Relaxed surfaces of Mo2Ga2C (P63/mmc)

Miller indices refer to the conventional cell with roughly a = 3.0 Å, c = 18.0 Å. A slab's termination, or an adsorbate's site, needn't be the most stable one. Unless it was free, the lattice is the bulk crystal's, which may come from another functional.

A (0001) slab with N added as an adsorbate (C6Ga12Mo12N), relaxed in RPBE with the first 21 atoms held:
31
Lattice="0 5.3312 0 -4.6169 2.6656 0 0 0 30.3041" pbc="T T F"
Ga -1.539 0.889 5.977
Ga -3.078 3.554 5.977
Ga 0 3.554 5.977
Mo -3.078 1.777 8.185
Mo 0 1.777 8.185
Mo -1.539 4.443 8.185
C 0 0 9.349
C -1.539 2.666 9.349
C -3.078 5.331 9.349
Mo -1.539 0.889 10.516
Mo -3.078 3.554 10.516
Mo 0 3.554 10.516
Ga -3.078 1.777 12.648
Ga 0 1.777 12.648
Ga -1.539 4.443 12.648
Ga -3.078 1.777 15.156
Ga 0 1.777 15.156
Ga -1.539 4.443 15.156
Mo -1.539 0.889 17.288
Mo -3.078 3.554 17.288
Mo 0 3.554 17.288
C -4.611 2.662 18.45
C -1.545 2.662 18.451
C -3.078 5.338 18.451
Mo -3.078 1.777 19.644
Mo 0 1.777 19.612
Mo -1.539 4.442 19.612
Ga -1.434 0.828 21.728
Ga -0.1 3.495 21.73
Ga -3.077 3.67 21.73
N -3.074 1.775 22.137

A (0001) slab with N added as an adsorbate (C8Ga16Mo16N), relaxed in r2SCAN with the first 20 atoms held:
41
Lattice="6.0967 0 0 -3.0483 5.2799 0 0 0 30.0866" pbc="T T F"
Ga 1.524 0.88 6.011
Ga 4.573 0.88 6.011
Ga 0 3.52 6.011
Ga 3.048 3.52 6.011
Mo 0 1.76 8.137
Mo 3.048 1.76 8.137
Mo -1.524 4.4 8.137
Mo 1.524 4.4 8.137
C 0 0 9.31
C 3.048 0 9.31
C -1.524 2.64 9.31
C 1.524 2.64 9.31
Mo 1.524 0.88 10.477
Mo 4.573 0.88 10.477
Mo 0 3.52 10.477
Mo 3.048 3.52 10.477
Ga 0 1.76 12.567
Ga 3.048 1.76 12.567
Ga -1.524 4.4 12.567
Ga 1.524 4.4 12.567
Ga -0.002 1.762 15.015
Ga 3.047 1.773 15.022
Ga -1.535 4.396 15.022
Ga 1.531 4.396 15.022
Mo 1.518 0.885 17.105
Mo 4.575 0.884 17.106
Mo -0.002 3.516 17.106
Mo 3.046 3.522 17.137
C -0.002 0.03 18.288
C 3.046 0.002 18.274
C -1.502 2.627 18.289
C 1.498 2.628 18.288
Mo 3.046 1.771 19.443
Mo -1.534 4.397 19.441
Mo 1.53 4.397 19.443
Mo -0.002 1.762 19.492
Ga 1.653 0.804 21.581
Ga 4.44 0.805 21.582
Ga 3.049 3.522 21.559
Ga -0.001 3.673 21.583
N -0.001 1.761 21.838

A (0001) slab with O added as an adsorbate (C8Ga16Mo16O), relaxed in r2SCAN with the first 20 atoms held:
41
Lattice="6.0967 0 0 -3.0483 5.2799 0 0 0 30.0866" pbc="T T F"
Ga 1.524 0.88 6.011
Ga 4.573 0.88 6.011
Ga 0 3.52 6.011
Ga 3.048 3.52 6.011
Mo 0 1.76 8.137
Mo 3.048 1.76 8.137
Mo -1.524 4.4 8.137
Mo 1.524 4.4 8.137
C 0 0 9.31
C 3.048 0 9.31
C -1.524 2.64 9.31
C 1.524 2.64 9.31
Mo 1.524 0.88 10.477
Mo 4.573 0.88 10.477
Mo 0 3.52 10.477
Mo 3.048 3.52 10.477
Ga 0 1.76 12.567
Ga 3.048 1.76 12.567
Ga -1.524 4.4 12.567
Ga 1.524 4.4 12.567
Ga 0.008 1.755 15.022
Ga 3.048 1.76 15.016
Ga -1.533 4.396 15.022
Ga 1.525 4.409 15.022
Mo 1.538 0.887 17.111
Mo 4.559 0.888 17.111
Mo 0 3.52 17.101
Mo 3.048 3.504 17.111
C 0 0 18.26
C 3.049 0.024 18.298
C 1.545 2.627 18.298
C 4.551 2.628 18.298
Mo 0 1.762 19.424
Mo -1.522 4.399 19.424
Mo 1.522 4.399 19.424
Mo 3.048 1.76 19.612
Ga 1.393 0.813 21.545
Ga 4.696 0.8 21.545
Ga 3.055 3.667 21.545
Ga 0 3.52 21.58
O 0 0 22.658

A (0001) slab with O added as an adsorbate (C8Ga16Mo16O), relaxed in r2SCAN with the first 20 atoms held:
41
Lattice="6.0967 0 0 -3.0483 5.2799 0 0 0 30.0866" pbc="T T F"
Ga 1.524 0.88 6.011
Ga 4.573 0.88 6.011
Ga 0 3.52 6.011
Ga 3.048 3.52 6.011
Mo 0 1.76 8.137
Mo 3.048 1.76 8.137
Mo -1.524 4.4 8.137
Mo 1.524 4.4 8.137
C 0 0 9.31
C 3.048 0 9.31
C -1.524 2.64 9.31
C 1.524 2.64 9.31
Mo 1.524 0.88 10.477
Mo 4.573 0.88 10.477
Mo 0 3.52 10.477
Mo 3.048 3.52 10.477
Ga 0 1.76 12.567
Ga 3.048 1.76 12.567
Ga -1.524 4.4 12.567
Ga 1.524 4.4 12.567
Ga 0 1.76 15.016
Ga 3.048 1.767 15.022
Ga -1.53 4.396 15.022
Ga 1.53 4.396 15.022
Mo 1.519 0.883 17.111
Mo 4.577 0.883 17.111
Mo 0 3.514 17.111
Mo 3.048 3.52 17.111
C 0 0.016 18.287
C 3.048 0 18.274
C -1.51 2.632 18.287
C 1.51 2.632 18.287
Mo 3.048 1.762 19.441
Mo -1.526 4.399 19.441
Mo 1.526 4.399 19.441
Mo 0 1.76 19.459
Ga 3.048 3.52 21.515
Ga 1.713 0.771 21.646
Ga 4.384 0.771 21.646
Ga 0 3.738 21.646
O 0 1.76 21.895
